Relaxed structures: amorphous Co58B24Si18

A learned potential made each cell by melting and quenching, and DFT then relaxed it at 0 K.

A cell of the glass, with its volume free (24 B, 58 Co and 18 Si atoms), relaxed in r2SCAN:
100
Lattice="9.8491 0 0 0 9.8491 0 0 0 9.8491" pbc="T T T"
Co 8.817 3.254 0.117
Co 6.885 6.906 0.466
Si 4.233 0.571 0.615
Si 7.834 1.215 0.621
Si 3.686 3.555 0.747
Co 5.679 2.32 0.764
B 8.075 5.256 0.754
Co 5.644 4.812 0.862
Co 3.197 5.76 0.903
Co 0.31 5.293 1.102
Co 9.504 9.435 1.324
B 7.809 8.439 1.412
Co 2.305 9.647 1.381
Co 6.17 9.686 1.449
Si 4.803 7.321 1.462
Co 1.281 7.431 1.574
Si 0.07 2.3 1.851
B 6.915 5.756 2.133
Co 1.84 3.799 2.205
Co 8.824 6.935 2.348
Si 2.739 1.742 2.362
Co 8.388 4.362 2.595
Co 7.69 1.99 2.738
Si 6.042 3.636 2.78
Co 5.063 1.475 2.936
Co 6.56 7.68 2.855
Si 2.551 5.924 2.965
B 0.416 5.019 3.147
B 0.14 8.614 3.124
Co 4.323 8.985 3.124
Co 4.918 5.693 3.179
Co 0.827 0.739 3.317
Co 8.181 9.532 3.41
B 6.206 9.712 3.481
Co 3.805 3.45 3.624
Si 2.163 8.788 3.59
Co 0.152 3.031 4.031
Co 0.741 6.942 4.103
Si 7.073 5.698 4.231
Co 3.079 1.045 4.516
B 2.035 2.728 4.56
B 4.94 0.253 4.728
Co 1.831 4.661 4.655
Si 5.352 7.818 4.745
Si 7.875 3.251 4.822
Co 3.18 7.131 4.769
B 4.846 2.122 4.891
Co 9.215 5.146 4.941
Co 6.657 1.233 4.979
Co 7.932 7.619 5.048
Co 5.751 3.952 5.08
Co 0.199 9.142 5.162
B 1.07 1.308 5.266
Si 3.971 5.252 5.445
B 7.982 9.587 5.49
Co 8.967 1.465 5.755
B 1.622 7.73 5.816
Co 3.506 3.097 6.013
B 9.723 7.299 6.035
Co 2.752 9.259 6.205
Co 5.998 6.347 6.273
Co 1.266 5.904 6.522
Co 4.641 0.94 6.595
Co 1.153 3.067 6.574
B 6.971 4.592 6.565
Co 6.204 8.895 6.592
B 2.665 1.421 6.845
B 7.24 0.698 6.863
Co 8.382 6.049 6.923
Co 6.421 2.666 7.136
Co 8.674 3.598 7.079
Co 8.688 8.69 7.22
Co 0.8 0.67 7.269
Co 4.933 4.575 7.413
Co 3.526 6.996 7.36
B 4.328 8.942 7.41
Si 2.722 4.569 7.782
B 0.045 6.83 7.827
Co 1.303 8.273 7.853
Si 6.983 7.351 8.101
Co 8.431 1.375 8.258
B 1.904 2.043 8.341
B 0.181 2.614 8.296
Co 3.872 2.524 8.476
Co 2.98 0.163 8.602
Co 5.904 0.807 8.641
Co 7.098 4.807 8.719
Si 9.509 4.978 8.696
B 9.55 9.501 8.878
B 5.543 3.517 9.017
Co 1.572 6.148 9.021
Si 4.905 6.101 9.033
B 7.075 2.693 9.09
Co 5.074 8.395 9.14
Co 7.621 9.115 9.405
Co 1.599 3.638 9.524
Co 9.356 7.476 9.642
Co 0.668 1.257 9.724
Si 2.915 7.871 9.654
B 1.13 9.053 9.792

A cell of the glass, with its volume free (24 B, 58 Co and 18 Si atoms), relaxed in r2SCAN:
100
Lattice="9.857 0 0 0 9.857 0 0 0 9.857" pbc="T T T"
Co 2.118 4.347 0.327
Co 3.945 6.107 0.295
B 5.761 9.358 0.409
Co 8.037 2.78 0.475
Co 7.988 5.322 0.542
Si 8.652 7.531 0.707
Co 9.599 0.443 1.072
Si 3.925 1.955 1.139
Si 0.002 3.977 1.061
Co 6.267 7.323 1.073
Si 4.057 8.271 1.298
Co 1.625 2.187 1.394
Si 5.797 5.085 1.408
Co 0.493 6.241 1.35
Si 7.26 0.96 1.498
B 0.78 8.208 1.719
Co 2.278 9.592 1.903
Co 6.016 2.813 2.105
B 7.533 4.087 2.135
Si 2.468 5.66 2.141
Co 5.181 0.336 2.204
Co 3.781 3.891 2.31
Co 7.725 8.816 2.488
Co 4.42 6.529 2.737
Co 8.865 2.575 2.781
B 5.736 8.081 2.842
Co 9.034 4.958 2.992
B 8.694 0.655 3.098
Co 1.386 3.804 3.06
Si 9.217 7.114 3.308
Co 1.875 7.429 3.322
Co 3.207 1.608 3.408
Co 0.259 9.172 3.364
Si 0.883 1.468 3.543
Co 6.873 6.417 3.529
Co 3.919 8.78 3.704
Co 6.846 1.334 3.974
Si 5.012 4.768 3.992
B 2.114 9.568 4.079
B 3.13 3.637 4.18
Co 7.127 3.779 4.231
B 4.895 0.674 4.365
B 3.096 6.356 4.506
Co 6.222 8.88 4.53
B 9.717 3.817 4.557
Co 8.406 9.615 4.85
Co 4.887 2.673 4.927
Co 1.279 5.402 5.012
Co 4.892 6.855 5.133
Co 8.642 5.531 5.234
Co 8.973 2.052 5.276
Co 1.697 2.796 5.274
Co 0.173 7.614 5.448
Si 7.728 7.543 5.606
Co 2.557 8.125 5.572
Co 0.901 0.229 5.662
B 4.607 8.946 5.655
Co 3.328 0.707 5.783
B 6.938 2.381 5.807
Si 6.446 5.289 5.846
Co 3.482 4.706 5.906
B 8.071 3.763 6.051
Co 5.706 0.907 6.418
B 9.214 9.168 6.551
B 3.24 2.66 6.663
B 9.744 6.001 6.828
Co 0.069 3.929 6.859
Co 6.076 8.241 6.939
Si 3.817 7.052 7.1
B 0.889 8.507 7.083
Si 1.265 1.869 7.219
Co 7.716 0.292 7.352
Co 5.068 3.114 7.401
B 4.406 9.442 7.403
Co 1.646 6.691 7.481
Co 7.933 5.238 7.621
B 4.091 1.315 7.697
Co 7.928 2.61 7.723
Co 5.314 5.598 7.743
Co 8.864 7.648 7.81
Co 2.544 9.022 7.925
Co 0.074 0.131 8.233
Si 3.184 4.665 8.198
B 5.904 9.63 8.405
Co 2.885 2.393 8.845
Si 6.893 6.849 8.807
B 8.824 3.984 8.92
Co 0.155 5.51 8.883
Co 4.819 7.933 8.948
Si 6.616 4.02 9.022
Co 0.311 2.465 9.134
B 8.418 1.147 9.191
B 2.865 7.549 9.159
Co 6.129 1.597 9.254
Co 4.038 0.261 9.53
B 1.891 6.235 9.616
Co 0.938 8.13 9.6
Co 7.567 9.203 9.585
Si 1.76 0.552 9.651
Co 4.633 3.783 9.809

A cell of the glass, with its volume free (24 B, 58 Co and 18 Si atoms), relaxed in r2SCAN:
100
Lattice="9.8416 0 0 0 9.8416 0 0 0 9.8416" pbc="T T T"
Co 3.614 0.687 0.21
Co 9.057 6.312 0.216
Co 1.105 0.709 0.286
Si 5.401 7.095 0.482
Si 8.738 0.171 0.606
Si 5.719 0.101 0.721
Co 8.186 3.681 0.743
Co 2.59 4.391 0.684
Co 1.611 6.771 0.803
B 2.885 2.355 0.939
B 6.274 2.826 1
B 4.205 5.43 1.016
Co 6.08 4.996 1.186
B 7.333 6.729 1.192
Co 3.64 8.367 1.405
Co 0.884 2.75 1.509
Si 0.37 4.928 1.5
Si 1.182 8.781 1.825
Co 7.222 1.197 2.03
Co 4.759 1.925 2.104
B 2.909 5.783 2.123
Co 8.88 7.885 2.082
Co 6.31 8.346 2.287
Co 2.436 0.873 2.391
B 4.259 0.073 2.473
Co 8.223 5.44 2.473
B 2.652 2.903 2.626
Co 9.722 0.602 2.723
Co 4.285 4.154 2.747
Co 4.645 6.562 2.691
Co 6.733 3.45 2.863
Si 8.979 2.978 2.967
Co 1.776 4.63 3.3
Co 2.313 7.299 3.261
B 4.438 8.416 3.35
Si 7.929 9.405 3.594
Si 6.31 5.549 3.691
Si 9.822 6.093 3.835
Co 5.651 0.361 3.916
Co 1.119 2.282 3.966
B 5.622 2.352 3.989
B 1.377 0.178 4.17
B 5.881 8.203 4.344
Co 0.19 8.342 4.327
Co 3.629 2.283 4.386
Co 3.337 9.705 4.446
Co 7.652 1.801 4.453
Si 3.586 5.335 4.49
Co 7.724 7.227 4.454
Co 8.08 4.328 4.792
Co 5.449 4.025 5.114
Co 4.065 7.381 5.099
B 2.034 8.45 5.094
B 9.454 2.82 5.199
Co 1.59 6.449 5.399
Co 9.523 0.678 5.528
Si 1.646 3.914 5.516
Co 7.169 9.495 5.689
B 9.444 6.908 5.776
B 6.007 7.323 5.773
Co 1.93 1.294 5.915
Co 5.726 1.764 6.041
B 8.819 8.504 6.033
B 3.858 0.996 6.074
B 5.047 5.807 6.087
B 6.86 3.522 6.37
Co 4.978 9.209 6.438
Co 9.589 5.016 6.488
Co 7.002 5.727 6.497
Si 7.967 1.743 6.837
Co 3.224 5.414 6.826
Co 0.894 8.484 6.795
Co 3.556 2.895 6.878
Co 0.336 2.725 7.115
Si 3.17 7.722 7.149
B 6.503 0.338 7.578
B 1.77 4.188 7.635
Co 5.381 4.309 7.632
Co 8.781 7.128 7.638
Si 6.624 7.926 7.652
Co 2.942 0.15 7.768
Si 0.739 0.621 7.849
Co 8.423 9.549 7.808
Co 7.921 3.671 7.992
Si 4.813 1.349 8.19
Co 1.236 6.382 8.168
B 8.826 5.357 8.326
B 3.361 4.357 8.551
Co 4.761 8.673 8.849
Co 2.211 2.531 8.86
Co 6.956 5.856 8.942
Co 0.434 4.288 9.115
Co 3.548 6.386 9.144
Co 7.125 1.575 9.304
Si 9.416 2.235 9.286
B 6.48 3.792 9.359
Co 0.091 8.358 9.387
Si 2.357 8.546 9.364
Co 4.595 3.064 9.696
Co 7.299 8.356 9.777

A cell of the glass, with its volume free (24 B, 58 Co and 18 Si atoms), relaxed in r2SCAN:
100
Lattice="9.8394 0 0 0 9.8394 0 0 0 9.8394" pbc="T T T"
Co 8.784 6.714 0.063
Si 4.316 7.085 0.066
Co 3.676 3.384 0.35
B 1.033 6.598 0.311
Co 8.097 4.385 0.528
Co 2.765 5.573 0.633
Co 9.032 0.288 0.662
Co 1.413 2.359 0.722
Si 7.708 2.102 0.79
Co 5.459 1.515 0.944
Si 5.819 3.911 0.994
B 7.622 8.129 1.095
Co 6.553 6.151 1.238
Co 4.182 9.132 1.285
B 5.822 8.03 1.462
Co 1.636 0.063 1.6
Co 2.108 7.648 1.619
Si 3.287 1.591 1.88
Si 9.653 3.473 1.919
Co 0.334 5.745 1.99
Si 6.97 0.24 2.09
B 3.751 4.797 2.102
B 8.343 6.571 2.09
Co 9.543 8.188 2.08
Co 4.231 6.776 2.349
Co 2.014 3.895 2.546
B 0.966 1.799 2.606
Co 8.827 1.589 2.833
Co 6.687 2.657 2.832
Co 4.468 3.147 2.927
B 3.202 9.094 3.009
B 0.278 0.158 3.063
Co 8.02 4.81 3.06
Si 5.663 5.242 3.131
Co 7.089 7.996 3.138
B 4.961 8.436 3.163
Co 4.849 0.661 3.321
Si 2 6.294 3.483
B 0.173 4.741 3.777
Co 2.342 1.038 3.93
Co 1.451 8.537 3.869
B 9.095 8.792 3.948
Co 3.606 4.975 4.199
Co 9.534 6.688 4.159
Co 0.565 2.901 4.311
B 2.511 3.259 4.348
Co 7.103 0.532 4.377
B 5.762 2.122 4.511
B 5.853 8.855 4.647
Si 8.058 2.61 4.751
Si 7.377 6.259 4.78
Co 5.208 6.87 4.916
Co 3.816 8.907 4.93
Co 6.154 4.084 4.954
Co 9.761 0.495 5.083
B 5.103 0.638 5.317
Co 4.009 2.557 5.331
Co 8.724 4.644 5.48
Co 8.034 8.304 5.536
Co 2.628 6.771 5.748
Si 1.75 1.668 6.03
Si 0.978 8.482 6.06
Co 2.155 4.057 6.265
Si 4.378 4.926 6.327
Si 0.609 5.843 6.32
Si 7.932 0.494 6.452
Co 6.214 1.926 6.529
Co 9.548 2.637 6.677
Co 5.798 8.976 6.691
Co 3.739 0.727 6.82
B 3.251 8.426 6.825
Co 7.01 6.462 7.033
Si 6.892 4.132 7.093
Co 4.596 6.933 7.37
Co 9.425 7.618 7.579
B 7.613 8.49 7.586
B 7.907 2.145 7.713
B 0.742 4.032 7.733
Co 4.193 3.102 7.762
Co 1.922 9.58 7.838
Co 9.596 0.464 7.945
Co 8.857 5.008 7.98
Co 1.801 2.36 8.184
Si 2.778 4.806 8.351
Co 2.257 7.155 8.372
Si 5.154 1.098 8.523
B 0.492 6.197 8.56
Co 4.176 8.876 8.578
Co 7.236 0.438 8.682
Co 5.303 5.199 8.846
Co 6.496 2.905 8.884
B 7.214 5.783 9.02
Co 9.278 2.639 9.07
Co 6.475 7.735 9.181
B 8.396 8.673 9.226
B 1.075 0.715 9.51
Co 3.193 1.032 9.542
Co 0.621 8.491 9.632
Co 0.74 4.541 9.723
B 2.565 8.941 9.736
